Relaxed surfaces of ScNb3O (P4/mmm)

Miller indices refer to the conventional cell with roughly a = 3.2 Å, c = 7.4 Å. A slab's termination, or an adsorbate's site, needn't be the most stable one. Unless it was free, the lattice is the bulk crystal's, which may come from another functional.

A (001) slab (6 Nb, 2 O and 2 Sc atoms), relaxed in PBEsol with the first 4 atoms held:
10
Lattice="3.2405 0 0 0 3.2405 0 0 0 27.5178" pbc="T T F"
Sc 0 0 12.686
O 1.62 1.62 12.686
Nb 1.62 1.62 14.832
Nb 0 0 16.377
Nb 1.62 1.62 7.535
Nb 0 0 9.003
Nb 1.62 1.62 10.54
Nb 1.62 1.62 17.915
Sc 0 0 19.888
O 1.62 1.62 20.179
